Relaxed point defects in Ba2ScCuO4 (P4/mmm)

Each is one defect in a periodic cell, named by the atoms that it adds and removes. Nearby atoms may have rearranged, and its site needn't be the most stable one. Unless it was free, the lattice is the bulk crystal's, which may come from another functional.

One O vacancy (Ba16Cu8O31Sc8, charge +2), relaxed in r2SCAN:
63
Lattice="0 8.264 -7.957 8.264 0 -7.957 -8.264 0 -7.957" pbc="T T T"
O 0.003 8.227 -18.15
O -4.114 8.238 -18.106
O 4.126 8.235 -18.105
O 0.008 3.938 -18.038
Ba -2.092 6.224 -17.803
Ba 2.091 6.223 -17.806
O -2.021 3.934 -15.915
O 2.025 3.935 -15.916
Sc 0.002 4.241 -15.916
O -4.131 6.198 -15.915
O 0.003 6.177 -15.917
O 4.132 6.198 -15.915
O -2.056 8.228 -15.917
O 2.057 8.229 -15.916
Ba -6.172 6.172 -14.027
Ba -2.091 6.224 -14.029
Ba 2.091 6.223 -14.026
Ba 6.173 6.172 -14.026
Ba -2.196 2.069 -13.946
Ba 2.195 2.063 -13.949
O -0.008 0.196 -13.794
O 0.004 3.944 -13.794
O -4.149 4.157 -13.724
O 4.139 4.161 -13.725
O -4.119 8.244 -13.724
O -0.002 8.231 -13.682
O 4.12 8.241 -13.725
Cu -0.002 0.068 -11.992
Cu 0.003 4.065 -11.992
Cu -4.134 4.159 -11.936
Cu 4.13 4.16 -11.937
Cu -4.129 8.237 -11.936
Cu 4.135 8.237 -11.937
O 0.003 4.165 -10.193
O -4.119 4.155 -10.148
O 4.119 4.153 -10.149
Ba -6.068 2.062 -9.924
Ba 6.068 2.068 -9.926
Ba -2.045 2.068 -9.836
Ba 2.044 2.066 -9.831
Ba -2.091 6.172 -9.847
Ba 2.092 6.172 -9.846
Sc -4.128 0.013 -7.958
Sc 0.001 0.01 -7.96
Sc 4.131 0.013 -7.958
O -6.241 0.196 -7.959
O 6.24 0.197 -7.958
O -4.041 2.065 -7.959
O -0.001 2.066 -7.959
O 4.043 2.067 -7.959
Sc -4.13 4.119 -7.958
Sc 0 4.122 -7.958
Sc 4.129 4.119 -7.958
O -2.056 4.166 -7.959
O 2.057 4.17 -7.958
O -0.003 6.219 -7.958
Sc -0.001 8.155 -7.959
Ba -2.045 2.066 -6.083
Ba 2.044 2.065 -6.087
O -0.003 4.168 -5.725
Cu -0.003 0.068 -3.926
Cu 0.002 4.064 -3.926
O -0.004 0.19 -2.124

One O vacancy (Ba16Cu8O31Sc8, charge +1, atomic moments summing to 0.4 μB), relaxed in r2SCAN:
63
Lattice="0 8.264 -7.957 8.264 0 -7.957 -8.264 0 -7.957" pbc="T T T"
O 0.006 4.009 -18.074
O -4.114 8.242 -18.104
O 0.004 8.231 -18.125
O 4.126 8.242 -18.104
Ba -2.083 6.205 -17.792
Ba 2.082 6.204 -17.791
O -2.046 4.038 -15.915
O 2.048 4.036 -15.917
Sc 0.001 4.186 -15.917
O -4.132 6.198 -15.914
O 0.002 6.17 -15.917
O 4.133 6.198 -15.915
O -2.058 8.24 -15.916
O 2.059 8.241 -15.916
Ba -2.127 2.068 -13.985
Ba 2.126 2.065 -13.99
Ba -6.181 6.191 -14.04
Ba -2.081 6.204 -14.04
Ba 2.081 6.204 -14.041
Ba 6.183 6.193 -14.039
O -0.005 0.124 -13.759
O 0.002 4.013 -13.759
O -4.149 4.154 -13.725
O 4.138 4.154 -13.725
O -4.12 8.248 -13.725
O -0.002 8.236 -13.709
O 4.119 8.247 -13.725
Cu -0.001 0.031 -11.962
Cu 0.002 4.102 -11.962
Cu -4.134 4.147 -11.935
Cu 4.129 4.146 -11.936
Cu 4.135 8.25 -11.936
Cu -4.129 8.25 -11.936
O 0.002 4.16 -10.167
O -4.119 4.149 -10.147
O 4.12 4.148 -10.147
Ba -6.136 2.063 -9.884
Ba 6.138 2.067 -9.888
Ba -2.064 2.067 -9.833
Ba 2.063 2.066 -9.827
Ba -2.081 6.193 -9.834
Ba 2.082 6.192 -9.833
Sc -4.128 0.006 -7.958
Sc 0.001 0.002 -7.96
Sc 4.129 0.006 -7.958
O -6.218 0.094 -7.96
O 6.216 0.097 -7.958
O -4.085 2.065 -7.958
O -0.002 2.066 -7.959
O 4.088 2.067 -7.958
Sc -4.129 4.126 -7.958
Sc 0 4.13 -7.959
Sc 4.128 4.126 -7.958
O -2.059 4.154 -7.958
O 2.058 4.157 -7.958
O -0.003 6.226 -7.959
Sc -0.001 8.211 -7.959
Ba -2.063 2.067 -6.085
Ba 2.063 2.065 -6.091
O -0.004 4.165 -5.751
Cu -0.002 0.03 -3.958
Cu 0.001 4.101 -3.957
O -0.002 0.118 -2.16

One Ba vacancy (Ba15Cu8O32Sc8, charge -2), relaxed in r2SCAN:
63
Lattice="0 8.264 -7.957 8.264 0 -7.957 -8.264 0 -7.957" pbc="T T T"
O -0.142 8.132 -21.678
Cu -0.039 8.23 -19.902
O -0.002 4.137 -18.121
Ba -2.066 6.203 -17.761
Ba 2.063 6.174 -17.787
O -0.094 2.072 -15.962
O 2.064 4.235 -15.964
O -6.198 8.173 -15.964
O -2.068 4.145 -15.941
O -4.127 6.2 -15.942
O -0.007 6.205 -15.939
O 4.137 6.205 -15.94
O -2.064 8.263 -15.941
O 2.065 8.262 -15.92
O 6.194 8.261 -15.941
Sc 0.027 0.036 -15.82
Sc 0.029 4.107 -15.818
Sc 4.102 4.107 -15.819
Ba -2.03 2.07 -14.062
Ba -6.198 6.239 -14.056
Ba -2.066 6.203 -14.064
Ba 2.066 6.168 -14.053
Ba 6.196 6.203 -14.063
O -4.146 4.132 -13.736
O -0.144 4.28 -13.718
O 4.271 4.278 -13.722
O -3.988 8.127 -13.718
Cu -4.144 4.13 -11.944
Cu -0.039 4.176 -11.944
Cu 4.171 4.176 -11.946
Cu -4.093 8.229 -11.944
O -4.126 0.002 -10.162
O 0.027 0.027 -10.16
O 4.105 0.028 -10.158
O -4.128 4.138 -10.164
O 0.029 4.108 -10.159
O 4.107 4.109 -10.161
Ba 2.063 2.071 -9.902
Ba -2.098 2.073 -9.823
Ba 6.227 2.073 -9.82
Ba -2.067 6.202 -9.807
Ba 2.063 6.233 -9.829
Ba -6.201 2.073 -9.661
Sc -0.002 0.003 -7.976
Sc 4.131 0.004 -7.977
O -4.04 2.07 -8.004
O -0.005 2.07 -7.963
O 4.133 2.07 -7.963
O -2.064 4.144 -7.984
Sc -0.001 4.136 -7.976
O 2.066 4.142 -7.964
Sc 4.133 4.136 -7.975
O -0.007 6.2 -7.984
Sc -4.162 0.034 -7.863
Ba -2.103 2.071 -6.101
Ba 2.065 2.07 -6.123
O 0.006 0.018 -5.779
O 4.115 0.02 -5.778
O 0.01 4.129 -5.779
Cu 0.009 0.016 -3.986
Cu 4.121 0.015 -3.985
Cu 0.01 4.129 -3.986
O -0.002 0.003 -2.206

One Cu vacancy (Ba16Cu7O32Sc8, charge -1), relaxed in r2SCAN:
63
Lattice="0 8.264 -7.957 8.264 0 -7.957 -8.264 0 -7.957" pbc="T T T"
Cu 0.001 4.153 -19.893
O 0.005 4.171 -18.109
O -4.085 8.262 -18.108
O 4.094 8.26 -18.108
O 0.004 8.261 -17.975
Ba -2.01 6.255 -17.788
Ba 2.009 6.258 -17.787
O 0 2.082 -15.969
Sc 0.002 0.002 -15.887
O -2.063 4.134 -15.915
Sc 0.001 4.133 -15.914
O 2.065 4.133 -15.912
O -4.13 6.2 -15.914
O 0 6.186 -15.86
O 4.134 6.2 -15.913
Ba -2.071 6.192 -14.05
Ba 2.074 6.19 -14.055
Ba -2.006 2.008 -14.04
Ba 2.01 2.01 -14.044
Ba -6.257 6.259 -14.041
Ba 6.255 6.255 -14.04
O -0.002 0.005 -13.852
O -4.134 4.136 -13.721
O -0.004 4.095 -13.72
O 4.13 4.137 -13.721
Cu -4.111 0.001 -11.935
Cu 4.114 0 -11.935
Cu -4.13 4.134 -11.935
Cu 0 4.114 -11.936
Cu 4.134 4.134 -11.935
O 0.002 4.087 -10.153
O 0.004 8.262 -10.163
O -4.127 4.13 -10.149
O 4.138 4.131 -10.15
Ba -2.005 2.007 -9.83
Ba 2.009 2.009 -9.827
Ba -6.189 2.075 -9.813
Ba 6.19 2.073 -9.816
Ba -2.073 6.192 -9.821
Ba 2.074 6.191 -9.817
O -6.182 0 -8.013
Sc -4.131 0.001 -7.956
Sc 0.002 0.002 -7.983
Sc 4.133 0.001 -7.957
O 6.185 0 -8.011
O -4.13 2.065 -7.955
O 4.133 2.065 -7.959
Sc -4.132 4.132 -7.957
O -2.064 4.134 -7.956
Sc 0.001 4.133 -7.957
O 2.065 4.133 -7.959
Sc 4.133 4.132 -7.957
O 0 6.185 -8.012
O -2.079 0 -7.902
O 2.081 0 -7.901
O 0 2.081 -7.901
Ba -2.073 2.074 -6.096
Ba 2.076 2.075 -6.1
O -4.176 0.002 -5.761
O -0.003 0.004 -5.751
O 4.173 0.005 -5.762
O -0.001 4.18 -5.762
Cu 0 0 -3.978

One Sc vacancy (Ba16Cu8O32Sc7, charge -3), relaxed in r2SCAN:
63
Lattice="0 8.264 -7.957 8.264 0 -7.957 -8.264 0 -7.957" pbc="T T T"
O 0.002 4.179 -18.113
O -4.076 8.256 -18.112
O 4.086 8.262 -18.112
O -0.001 8.262 -17.99
Ba -2.085 6.178 -17.773
Ba 2.088 6.178 -17.777
O 0 2.174 -15.914
O -2.07 4.159 -15.916
Sc 0.001 4.157 -15.915
O 2.071 4.16 -15.916
O -4.103 6.192 -15.913
O 0.001 6.207 -15.914
O 4.106 6.193 -15.911
O -6.087 8.261 -15.915
Ba -1.917 1.919 -14.147
Ba 1.923 1.92 -14.147
Ba -2.085 6.177 -14.055
Ba 2.087 6.178 -14.053
Ba -6.344 6.345 -14.144
Ba 6.346 6.343 -14.143
O -4.132 4.133 -13.721
O 4.127 4.129 -13.722
O -0.004 4.183 -13.716
O 0.003 0 -13.518
Cu -4.13 -0.001 -11.935
Cu -4.129 4.133 -11.936
Cu 0.001 4.132 -11.936
Cu 4.132 4.132 -11.935
Cu 0.002 -0.001 -11.785
O 0.007 4.081 -10.156
O -4.125 4.133 -10.148
O 4.133 4.133 -10.15
Ba -2.084 2.086 -9.817
Ba 2.086 2.086 -9.816
Ba -6.343 1.92 -9.724
Ba 6.347 1.918 -9.724
Ba -1.92 6.342 -9.728
Ba 1.92 6.344 -9.727
Sc -4.105 -0.001 -7.958
O -2.055 -0.001 -7.955
Sc 0.001 0 -7.957
O 2.057 -0.001 -7.959
Sc 4.107 0 -7.958
O 6.09 0 -7.957
O -4.103 2.07 -7.96
O 0.001 2.056 -7.958
O 4.105 2.071 -7.959
Sc -4.131 4.131 -7.957
O -2.07 4.105 -7.956
Sc 0.001 4.106 -7.956
O 2.072 4.104 -7.956
Sc 4.133 4.131 -7.958
O 0.002 6.089 -7.958
Ba -2.085 2.086 -6.097
Ba 2.088 2.086 -6.099
O 0.003 0.002 -5.881
O -4.083 0.002 -5.758
O 4.08 0.007 -5.758
O 0 4.083 -5.759
Cu 0.002 0 -4.129
Cu -4.13 0 -3.978
Cu 0.001 4.132 -3.979
O 0 -0.001 -2.397

One interstitial O atom (Ba16Cu8O33Sc8, charge -2), loosely relaxed in r2SCAN:
65
Lattice="0 8.264 -7.957 8.264 0 -7.957 -8.264 0 -7.957" pbc="T T T"
Cu -0.002 4.148 -19.895
O 0.001 4.152 -18.111
Ba 2.062 6.338 -17.886
Ba -2.058 6.236 -17.793
Sc -0.014 0.014 -15.881
O -0.003 2.079 -15.923
O -2.064 4.146 -15.917
Sc 0.017 4.146 -15.913
Sc 4.118 4.146 -15.917
O 2.067 4.15 -15.925
O -4.122 6.21 -15.928
O -0.013 6.212 -15.911
O 4.145 6.211 -15.907
Ba 2.067 6.214 -14.12
Ba -2.066 2.062 -14.039
Ba -2.069 6.238 -14.04
Ba 6.203 6.24 -14.05
Ba 2.075 1.962 -13.934
Ba -6.198 6.338 -13.93
O -0.176 0.022 -13.78
O 0.001 4.149 -13.721
O -4.131 4.161 -13.72
O 4.128 4.152 -13.72
Cu -0.039 0.023 -11.937
O 2.069 0.041 -11.935
Cu -4.126 4.15 -11.936
Cu 0.001 4.157 -11.937
Cu 4.135 4.16 -11.936
O 0.005 4.144 -10.153
O 4.135 4.146 -10.152
O -4.121 4.154 -10.153
O -4.162 0.016 -10.144
O -0.174 0.018 -10.095
O 4.312 0.004 -10.095
Ba 2.076 1.963 -9.933
Ba -6.197 2.086 -9.787
Ba -2.066 2.061 -9.837
Ba 6.197 2.063 -9.836
Ba -2.07 6.24 -9.827
Ba 2.068 6.216 -9.785
O -2.066 0.018 -7.96
Sc -0.012 0.013 -7.994
O 2.066 0.014 -8.029
Sc 4.144 0.011 -7.994
O 6.198 0.022 -7.96
O -4.128 2.079 -7.962
O -0.006 2.079 -7.953
O 4.141 2.078 -7.957
O -2.064 4.143 -7.958
Sc 0.016 4.143 -7.963
Sc 4.12 4.143 -7.956
O 2.068 4.159 -7.953
O -0.004 6.211 -7.964
O -6.198 0.012 -7.891
Sc -4.118 0.012 -7.922
Ba -2.067 2.06 -6.086
Ba 2.069 2.086 -6.146
O -3.955 0.007 -5.823
O 0.034 0.021 -5.769
O 4.095 0.021 -5.768
O -0.003 4.159 -5.765
Cu -4.087 0.012 -3.98
Cu 0.036 0.021 -3.979
Cu 4.102 0.02 -3.977
O 0.04 0.015 -2.189

One interstitial O atom (Ba16Cu8O33Sc8, charge -1, atomic moments summing to 0.9 μB), relaxed in r2SCAN:
65
Lattice="0 8.264 -7.957 8.264 0 -7.957 -8.264 0 -7.957" pbc="T T T"
Cu 0.005 4.147 -19.894
O 0.009 4.152 -18.109
Ba -2.062 6.221 -17.776
Ba 2.064 6.291 -17.847
Sc -0.011 0.016 -15.897
O 0 2.081 -15.925
Sc -4.142 4.147 -15.914
O -2.065 4.147 -15.917
Sc 0.012 4.147 -15.915
O 2.067 4.149 -15.917
Sc 4.122 4.148 -15.917
O -4.129 6.213 -15.925
O 0 6.214 -15.909
O 4.135 6.214 -15.908
Ba -2.063 2.075 -14.054
Ba -2.065 6.224 -14.057
Ba 2.069 6.209 -14.074
Ba 6.202 6.222 -14.056
Ba 2.071 2.008 -13.986
Ba -6.199 6.29 -13.986
O -0.161 0.023 -13.753
O 0.001 4.148 -13.723
O -4.134 4.16 -13.722
O 4.126 4.15 -13.722
Cu 0.074 0.019 -11.938
O 2.068 0.018 -11.938
Cu 4.062 0.014 -11.938
Cu -4.132 4.149 -11.937
Cu 0.004 4.153 -11.938
Cu 4.131 4.155 -11.937
O 0.007 4.142 -10.153
O 4.133 4.143 -10.152
O -4.128 4.154 -10.152
O -4.152 0.016 -10.149
O -0.161 0.018 -10.123
O 4.297 0.011 -10.123
Ba 2.07 2.008 -9.89
Ba -6.197 2.09 -9.802
Ba -2.063 2.076 -9.822
Ba 6.197 2.078 -9.822
Ba -2.066 6.223 -9.819
Ba 2.068 6.209 -9.801
O -2.065 0.018 -7.96
Sc -0.011 0.016 -7.978
O 2.067 0.016 -8.017
Sc 4.146 0.014 -7.978
O 6.199 0.018 -7.959
O -4.129 2.081 -7.966
O 0.001 2.081 -7.951
O 4.134 2.08 -7.953
O -2.065 4.147 -7.958
Sc 0.012 4.147 -7.961
O 2.067 4.149 -7.959
O 0 6.214 -7.966
O -6.196 0.016 -7.902
Sc -4.118 0.014 -7.941
Ba -2.066 2.078 -6.098
Ba 2.067 2.09 -6.116
O -3.968 0.016 -5.796
O 0.024 0.022 -5.768
O 4.105 0.022 -5.768
O 0.003 4.158 -5.766
Cu 0.031 0.021 -3.98
Cu 4.106 0.02 -3.98
O 0.03 0.015 -2.192

One interstitial Ba atom (Ba17Cu8O32Sc8, charge +2), relaxed in r2SCAN:
65
Lattice="0 8.264 -7.957 8.264 0 -7.957 -8.264 0 -7.957" pbc="T T T"
O -0.044 8.229 -21.749
Cu -0.036 8.231 -19.956
O -0.018 4.094 -18.174
O -4.197 8.235 -18.166
O -0.037 8.224 -18.163
O 4.054 8.208 -18.167
Ba 2.031 6.116 -17.861
Ba -2.058 6.225 -17.793
O -0.031 2.017 -15.982
O -4.183 6.156 -15.988
O -0.031 6.162 -15.972
O 4.082 6.157 -15.964
O -6.256 8.222 -15.982
Sc -4.162 8.222 -15.971
O -2.118 8.223 -15.968
Sc -0.085 8.221 -15.974
O 2.008 8.226 -15.972
Sc 4.103 8.223 -15.98
O 6.146 8.222 -15.985
O -2.083 4.089 -15.891
Sc -0.031 4.091 -15.927
O 2.057 4.091 -15.835
Ba 1.945 1.819 -14.24
Ba 6.209 6.224 -14.163
Ba 1.952 6.364 -14.235
Ba -2.138 2.031 -14.089
Ba -6.236 6.116 -14.089
Ba -2.135 6.147 -14.086
O -4.223 4.093 -13.794
O -0.028 4.091 -13.762
O -4.217 8.211 -13.786
O -0.042 8.22 -13.791
O 4.06 8.24 -13.787
O 4.489 4.097 -13.656
Cu 4.046 0.001 -11.998
Cu -4.202 4.092 -12.001
Cu -0.238 4.092 -11.997
Ba 2.754 4.084 -12
Cu 5.539 4.1 -12
Cu 8.065 4.096 -11.998
Cu -0.039 8.217 -12
Cu 4.056 8.187 -11.998
O 4.484 4.092 -10.348
O -4.224 4.086 -10.207
O -0.005 4.083 -10.234
O -0.038 8.213 -10.209
Ba -2.14 2.032 -9.907
Ba -6.233 2.067 -9.91
Ba -2.141 6.147 -9.915
Ba 1.948 1.823 -9.753
Ba 6.209 1.965 -9.841
Ba 1.952 6.357 -9.759
O -2.082 4.091 -8.115
Sc -0.032 4.09 -8.07
O 2.056 4.09 -8.146
O -4.184 2.024 -8.002
O -0.03 2.017 -8.014
O 4.081 2.025 -8.038
Sc -4.135 4.089 -8.01
Sc 4.127 4.089 -8.026
O -0.032 6.162 -8.025
Sc -0.085 8.22 -8.03
Ba -2.052 1.965 -6.198
Ba 2.031 2.066 -6.13
O -0.027 4.099 -5.823

One interstitial Ba atom (Ba17Cu8O32Sc8, charge +1, atomic moments summing to 0.4 μB), loosely relaxed in r2SCAN:
65
Lattice="0 8.264 -7.957 8.264 0 -7.957 -8.264 0 -7.957" pbc="T T T"
O -0.038 8.227 -21.75
Cu -0.031 8.234 -19.956
O -0.02 4.094 -18.171
O -0.033 8.221 -18.161
O 4.071 8.166 -18.157
Ba 2.038 6.111 -17.844
Ba -2.06 6.218 -17.81
O -0.042 2.02 -15.985
O -4.168 6.155 -16.003
O -0.045 6.163 -15.974
O 4.096 6.155 -15.952
O -6.25 8.227 -15.978
Sc -4.154 8.222 -15.974
O -2.111 8.224 -15.973
Sc -0.078 8.223 -15.976
O 2.014 8.226 -15.976
Sc 4.11 8.222 -15.981
O 6.152 8.225 -15.981
O -2.085 4.089 -15.892
Sc -0.036 4.091 -15.918
O 2.055 4.09 -15.849
Ba 1.973 1.825 -14.221
Ba 1.971 6.361 -14.231
Ba -2.142 2.029 -14.089
Ba -6.227 6.113 -14.109
Ba -2.141 6.154 -14.088
Ba 6.205 6.22 -14.143
O -4.222 4.091 -13.795
O -0.059 4.09 -13.763
O -4.198 8.17 -13.798
O -0.038 8.226 -13.792
O 4.493 4.094 -13.673
Cu -4.194 4.091 -12
Cu -0.282 4.087 -11.997
Ba 2.681 4.08 -11.999
Cu 5.458 4.095 -12.001
Cu 8.056 4.095 -11.998
Cu -4.211 8.22 -11.999
Cu -0.03 8.222 -11.999
Cu 4.062 8.218 -11.999
O 4.495 4.09 -10.328
O -4.186 0.004 -10.201
O -4.22 4.087 -10.205
O -0.043 4.083 -10.233
O -0.035 8.221 -10.205
Ba -2.143 2.028 -9.906
Ba 6.206 1.969 -9.854
Ba -6.224 2.071 -9.892
Ba -2.142 6.153 -9.91
Ba 1.974 1.825 -9.773
Ba 1.971 6.359 -9.765
O 4.094 2.027 -8.051
O -2.085 4.091 -8.11
Sc -0.036 4.091 -8.078
O 2.055 4.09 -8.143
O -4.171 2.026 -7.99
O -0.042 2.02 -8.012
Sc -4.131 4.091 -7.987
Sc 4.133 4.091 -8.049
O -0.045 6.163 -8.021
Sc -0.078 8.223 -8.023
Ba -2.058 1.968 -6.187
Ba 2.039 2.07 -6.148
O 4.071 0.01 -5.84
O -0.028 4.099 -5.825

One interstitial Sc atom (Ba16Cu8O32Sc9, charge +3), loosely relaxed in r2SCAN:
65
Lattice="0 8.264 -7.957 8.264 0 -7.957 -8.264 0 -7.957" pbc="T T T"
O -3.99 8.072 -18.232
O -0.025 8.22 -18.19
O 4.15 8.231 -18.205
O 0.216 4.096 -18.092
Ba 2.064 6.273 -17.905
Ba -1.913 6.13 -17.831
O -6.206 8.115 -16.208
Sc -4.05 8.153 -16.217
O 0.213 1.931 -16.14
O -1.982 4.032 -15.953
O 0.124 6.121 -15.965
O 4 6.126 -15.962
Sc -0.006 8.247 -15.952
Sc -4.089 4.104 -15.871
Sc 0.07 4.051 -15.939
Sc 4.056 4.052 -15.906
O -2.074 8.238 -15.923
Sc 4.137 8.245 -15.934
O 6.205 8.228 -15.917
O -4.109 6.178 -15.818
O 2.054 3.707 -15.314
Sc 2.066 1.458 -15.086
Ba -1.991 2.03 -14.076
Ba -2.036 6.141 -14.085
Ba 6.162 6.133 -14.074
Ba -6.189 6.216 -14.068
Ba 2.057 6.354 -14.093
O 0.005 8.251 -13.824
O 4.119 8.251 -13.813
O 0.621 0.753 -13.687
O -4.082 4.089 -13.713
O 4.321 4.199 -13.653
O -0.208 4.228 -13.623
Ba 2.031 3.071 -12.8
Cu -0.074 8.163 -12.056
Cu 3.878 0.227 -12.017
Cu 0.278 0.271 -11.981
Cu 4.199 8.169 -12.043
Cu -8.231 4.105 -11.931
Cu -4.167 4.108 -11.933
Cu 4.483 4.289 -11.863
Cu -0.368 4.312 -11.833
O -0.155 8.05 -10.291
Ba -6.184 2.035 -10.233
O -4.343 4.106 -10.135
O 4.176 4.147 -10.118
O -0.034 4.154 -10.095
Ba 6.143 2.044 -9.888
Ba -2.032 2.054 -9.883
Ba 2.076 6.027 -9.88
Ba -2.251 6.117 -9.876
Ba 2.072 2.028 -9.658
Sc -0.087 8.143 -8.304
O -4.354 1.946 -8.182
O 2.066 0.015 -7.996
O -0.016 2.042 -7.993
O 4.149 2.039 -7.992
O -2.15 4.04 -7.992
Sc -0.045 4.112 -7.918
O 2.069 4.117 -7.936
O -0.021 6.187 -7.832
Ba -2.124 2.018 -6.116
Ba 2.061 2.072 -6.09
O -4.694 0.623 -5.804
O -0.067 4.085 -5.752

O in place of one Ba atom (Ba15Cu8O33Sc8, charge -2), loosely relaxed in r2SCAN:
64
Lattice="0 8.264 -7.957 8.264 0 -7.957 -8.264 0 -7.957" pbc="T T T"
Sc 0.033 8.259 -23.808
O -0.149 8.1 -21.708
Cu -0.035 8.194 -19.935
O -0.001 4.092 -18.154
O -4.137 8.218 -18.159
O 0.033 8.261 -18.151
O 4.103 8.259 -18.15
Ba -2.065 6.164 -17.782
Ba 2.06 6.157 -17.796
O -0.107 2.034 -16
O 2.064 4.18 -15.983
O -4.126 6.161 -15.963
O -0.008 6.162 -15.971
O 4.138 6.161 -15.971
O -6.198 8.172 -15.96
O -2.063 8.22 -15.97
Sc 0.009 8.228 -15.965
O 2.065 8.238 -15.957
Sc 4.122 8.229 -15.971
O 6.194 8.223 -15.968
O -2.068 4.103 -15.944
Sc 0.023 4.069 -15.876
Sc -4.165 8.261 -15.851
Ba -2.039 2.023 -14.073
Ba 2.066 6.086 -14.063
Ba -6.205 6.213 -14.105
Ba -2.062 6.174 -14.098
Ba 6.195 6.175 -14.092
O -4.184 4.095 -13.772
O 0 8.244 -13.771
O 4.119 8.243 -13.774
O -0.213 4.219 -13.737
O 4.34 4.212 -13.744
O -3.982 8.093 -13.748
Cu -4.161 4.09 -11.981
Cu 0.187 4.135 -11.986
Cu 3.944 4.127 -11.99
Cu -4.098 8.194 -11.976
Cu 0.008 8.239 -11.982
Cu 4.118 8.238 -11.984
O 2.066 4.285 -11.876
O -4.134 4.098 -10.198
O -0.151 4.055 -10.207
O 4.288 4.055 -10.211
O 0.002 8.222 -10.199
Ba 2.067 2.079 -9.98
Ba 6.216 2.021 -9.856
Ba -2.1 2.023 -9.846
Ba -2.068 6.158 -9.831
Ba 2.068 6.186 -9.848
Ba -6.192 2.013 -9.69
O 2.065 4.086 -8.065
O -4.032 2.03 -8.043
O -0.008 2.036 -7.994
O 4.142 2.035 -7.987
O -2.066 4.109 -7.988
Sc -0.009 4.102 -7.991
Sc 4.138 4.099 -7.992
O -0.009 6.163 -8.008
Sc -4.155 4.064 -7.923
Ba 2.065 2.01 -6.163
Ba -2.096 2.026 -6.147
O 0.046 4.089 -5.814
Cu 0.027 4.087 -4.023

O in place of one Ba atom (Ba15Cu8O33Sc8, charge -4), relaxed in r2SCAN:
64
Lattice="0 8.264 -7.957 8.264 0 -7.957 -8.264 0 -7.957" pbc="T T T"
O -0.181 8.119 -21.71
Cu -0.082 8.23 -19.937
O -0.039 4.113 -18.156
O 4.025 8.071 -18.084
Ba -2.135 6.197 -17.791
Ba 2.048 6.187 -17.824
O -2.105 4.14 -15.966
O 2.024 4.24 -16.009
O -0.049 6.202 -15.977
O -6.238 8.158 -16.005
O -2.103 8.248 -15.988
Sc 4.087 8.249 -15.998
O 6.159 8.254 -15.963
Sc -0.011 0.024 -15.865
O -0.082 2.066 -15.945
Sc -0.009 4.107 -15.86
O -4.161 6.202 -15.944
O 4.104 6.195 -15.942
O 2.026 8.244 -15.93
Sc 4.062 4.11 -15.833
Ba -2.082 2.063 -14.12
Ba -6.207 6.248 -14.067
Ba -2.119 6.209 -14.097
Ba 2.062 6.152 -14.07
Ba 6.145 6.187 -14.086
O -4.165 4.078 -13.776
O -0.185 4.279 -13.752
O 4.198 4.354 -13.794
O -4.057 8.04 -13.793
O -0.02 8.242 -13.765
Cu -4.17 4.093 -11.986
Cu -0.082 4.165 -11.98
Cu 4.122 4.156 -11.968
Cu -4.127 8.237 -11.968
Cu -0.02 8.262 -11.978
O 4.475 2.066 -11.848
O -4.162 0.012 -10.202
O -0.001 0.029 -10.198
O -4.162 4.119 -10.202
O 0.003 4.102 -10.198
Ba 2.228 2.06 -10.106
O 4.013 4.324 -10.127
Ba 6.151 2.07 -9.916
Ba 2.048 6.205 -9.865
Ba -2.111 2.065 -9.809
Ba -2.137 6.198 -9.841
Ba -6.23 2.067 -9.678
O 4.085 2.066 -8.068
Sc -0.037 0.017 -8.003
O -4.1 2.066 -8.027
O -0.027 2.066 -7.997
Sc -0.036 4.115 -8.005
Sc 4.085 4.148 -8.039
O -2.105 4.15 -8.029
O 2.025 4.154 -7.963
O -0.052 6.194 -8.019
Sc -4.2 0.022 -7.874
Ba 2.02 2.067 -6.206
Ba -2.317 2.071 -5.982
O 4.089 0.06 -5.82
O -0.026 4.148 -5.81
Cu 4.092 0.043 -4.029
Cu -0.02 4.129 -4.024
O -0.04 0.012 -2.238

O in place of one Ba atom (Ba15Cu8O33Sc8, charge -3, atomic moments summing to 0.9 μB), loosely relaxed in r2SCAN:
64
Lattice="0 8.264 -7.957 8.264 0 -7.957 -8.264 0 -7.957" pbc="T T T"
O -0.173 8.12 -21.71
Cu -0.075 8.23 -19.937
O -0.037 4.118 -18.157
O 4.044 8.09 -18.115
Ba -2.12 6.196 -17.781
Ba 2.036 6.17 -17.817
O -2.104 4.136 -15.965
O 2.026 4.239 -16
O -0.043 6.203 -15.974
O -6.237 8.159 -15.998
Sc 4.093 8.249 -15.984
O -2.106 8.254 -15.979
O 6.159 8.26 -15.963
Sc -0.011 0.028 -15.859
O -0.085 2.067 -15.948
Sc -0.009 4.103 -15.855
O -4.162 6.201 -15.943
O 4.101 6.196 -15.941
O 2.028 8.249 -15.943
Sc 4.063 4.111 -15.843
Ba -2.076 2.064 -14.11
Ba -6.226 6.229 -14.077
Ba -2.103 6.201 -14.103
Ba 2.043 6.17 -14.078
Ba 6.159 6.194 -14.094
O -4.173 4.084 -13.776
O -0.177 4.28 -13.75
O 4.212 4.346 -13.771
O -4.048 8.042 -13.768
O -0.026 8.257 -13.769
Cu 4.143 0.099 -11.975
Cu 4.138 4.033 -11.974
Cu -4.176 4.101 -11.987
Cu -0.075 4.164 -11.978
O 4.371 2.066 -11.866
O -4.161 0.001 -10.205
O 0 0.029 -10.197
O -4.165 4.128 -10.206
O 0.005 4.101 -10.195
O 4.037 4.309 -10.158
Ba 2.136 2.064 -10.044
Ba 6.176 2.07 -9.883
Ba 2.037 6.224 -9.857
Ba -2.117 2.066 -9.816
Ba -2.124 6.197 -9.828
Ba -6.238 2.066 -9.69
O 4.082 2.066 -8.068
Sc -0.04 0.015 -8.008
O -4.096 2.065 -8.021
O -0.024 2.066 -8.002
O -2.106 4.143 -8.021
Sc -0.038 4.117 -8.011
O 2.028 4.147 -7.979
Sc 4.093 4.147 -8.025
O -0.046 6.193 -8.014
Sc -4.201 0.021 -7.884
Ba 2.014 2.067 -6.183
Ba -2.232 2.07 -6.056
O 4.083 0.054 -5.819
O -0.028 4.136 -5.813
Cu -0.025 0.005 -4.024
Cu 4.089 0.033 -4.029
Cu -0.023 4.123 -4.025
O -0.041 0.007 -2.241
